Relaxed structures: Mo(110) on HfO2(001) (tetragonal zirconia structure)

The metal film is strained to fit the substrate, and the learned potential PET-MAD placed it. DFT then relaxed the substrate's upper half and the film's two nearest planes, with the rest of the film rigid.

The substrate's slab alone (20 Hf and 40 O atoms), relaxed in r2SCAN+rVV10:
60
Lattice="3.5686 7.1372 0 -7.1372 3.5686 0 0 0 29.1582" pbc="T T F"
O -5.413 3.571 5.5
O -1.844 3.571 5.5
O 1.724 3.571 5.5
O -1.844 7.14 5.5
O 1.724 7.14 5.5
Hf -3.631 3.571 6.439
Hf -0.062 3.571 6.439
Hf -3.631 7.139 6.439
Hf -0.063 7.139 6.439
Hf 3.506 7.139 6.439
O -0.059 1.786 7.373
O -3.628 5.355 7.373
O -0.059 5.355 7.373
O -3.628 8.924 7.373
O -0.059 8.924 7.373
O -5.396 3.57 8.092
O -1.828 3.57 8.092
O 1.741 3.57 8.092
O -1.828 7.139 8.092
O 1.741 7.139 8.092
Hf -1.78 1.786 9.068
Hf -5.349 5.355 9.068
Hf -1.78 5.355 9.068
Hf 1.788 5.355 9.068
Hf -1.78 8.923 9.068
O -3.569 1.784 10.091
O 0 1.784 10.091
O -3.569 5.353 10.091
O 0 5.353 10.091
O -3.569 8.921 10.091
O -5.348 3.568 10.715
O -1.78 3.567 10.715
O -5.348 7.137 10.716
O -1.78 7.136 10.716
O 1.789 7.135 10.715
Hf -3.566 3.565 11.703
Hf 0.001 3.566 11.702
Hf -3.566 7.134 11.703
Hf 0.002 7.133 11.703
Hf -3.566 10.703 11.702
O -3.532 1.78 12.664
O 0.037 1.782 12.664
O 0.032 5.349 12.667
O -3.535 5.35 12.663
O -3.528 8.92 12.666
O -5.306 3.565 13.409
O -1.745 3.564 13.407
O -5.307 7.136 13.409
O -1.742 7.133 13.409
O 1.826 7.133 13.407
Hf -1.751 1.781 14.334
Hf -1.744 5.349 14.335
Hf 1.819 5.349 14.336
Hf -5.316 5.351 14.334
Hf -1.753 8.919 14.333
O -3.532 1.779 15.268
O 0.04 1.781 15.268
O -3.528 5.35 15.268
O 0.034 5.341 15.272
O -3.533 8.924 15.271

The substrate's slab alone (20 Hf and 40 O atoms), relaxed in r2SCAN+rVV10:
60
Lattice="3.5686 7.1372 0 -7.1372 3.5686 0 0 0 29.1582" pbc="T T F"
O -5.413 3.571 5.5
O -1.844 3.571 5.5
O 1.724 3.571 5.5
O -1.844 7.14 5.5
O 1.724 7.14 5.5
Hf -3.631 3.571 6.439
Hf -0.062 3.571 6.439
Hf -3.631 7.139 6.439
Hf -0.063 7.139 6.439
Hf 3.506 7.139 6.439
O -0.059 1.786 7.373
O -3.628 5.355 7.373
O -0.059 5.355 7.373
O -3.628 8.924 7.373
O -0.059 8.924 7.373
O -5.396 3.57 8.092
O -1.828 3.57 8.092
O 1.741 3.57 8.092
O -1.828 7.139 8.092
O 1.741 7.139 8.092
Hf -1.78 1.786 9.068
Hf -5.349 5.355 9.068
Hf -1.78 5.355 9.068
Hf 1.788 5.355 9.068
Hf -1.78 8.923 9.068
O -3.569 1.784 10.091
O 0 1.784 10.091
O -3.569 5.353 10.091
O 0 5.353 10.091
O -3.569 8.921 10.091
O -5.353 3.568 10.707
O -1.785 3.568 10.707
O 1.784 3.568 10.707
O -1.785 7.136 10.707
O 1.784 7.136 10.707
Hf -3.566 3.564 11.695
Hf 0.002 3.564 11.695
Hf -3.566 7.133 11.695
Hf 0.002 7.133 11.695
Hf -3.566 10.701 11.695
O -0.025 1.78 12.658
O -3.594 5.348 12.658
O -0.025 5.348 12.658
O -3.594 8.917 12.658
O -0.025 8.917 12.658
O -5.393 3.564 13.403
O -1.825 3.564 13.403
O 1.744 3.564 13.403
O -1.825 7.132 13.403
O 1.744 7.132 13.403
Hf -1.835 1.779 14.329
Hf -5.404 5.348 14.329
Hf -1.836 5.348 14.329
Hf 1.733 5.348 14.329
Hf -1.836 8.917 14.329
O -0.048 1.779 15.264
O -3.617 5.348 15.264
O -0.048 5.348 15.264
O -3.617 8.917 15.264
O -0.048 8.917 15.264

The strained film alone (36 Mo atoms), relaxed in r2SCAN+rVV10:
36
Lattice="3.5686 7.1372 0 -7.1372 3.5686 0 0 0 29.1582" pbc="T T F"
Mo -0.432 2.261 17.579
Mo -2.811 3.45 17.579
Mo -5.19 4.64 17.579
Mo -0.036 5.036 17.579
Mo -2.415 6.226 17.579
Mo 2.74 6.622 17.579
Mo -4.794 7.415 17.579
Mo 0.361 7.812 17.579
Mo -2.018 9.002 17.579
Mo -1.818 1.474 19.7
Mo -4.197 2.664 19.7
Mo 0.957 3.06 19.7
Mo -6.576 3.853 19.7
Mo -1.422 4.25 19.7
Mo -3.801 5.439 19.7
Mo 1.354 5.836 19.7
Mo -1.025 7.025 19.7
Mo -3.404 8.215 19.7
Mo -0.434 2.266 21.933
Mo -2.813 3.456 21.933
Mo -5.192 4.645 21.933
Mo -0.038 5.042 21.933
Mo -2.417 6.231 21.933
Mo 2.738 6.628 21.933
Mo -4.796 7.421 21.933
Mo 0.359 7.817 21.933
Mo -2.02 9.007 21.933
Mo -1.822 1.473 24.156
Mo -4.201 2.663 24.156
Mo 0.954 3.059 24.156
Mo -6.58 3.852 24.156
Mo -1.425 4.248 24.156
Mo -3.804 5.438 24.156
Mo 1.35 5.835 24.156
Mo -1.029 7.024 24.156
Mo -3.408 8.214 24.156
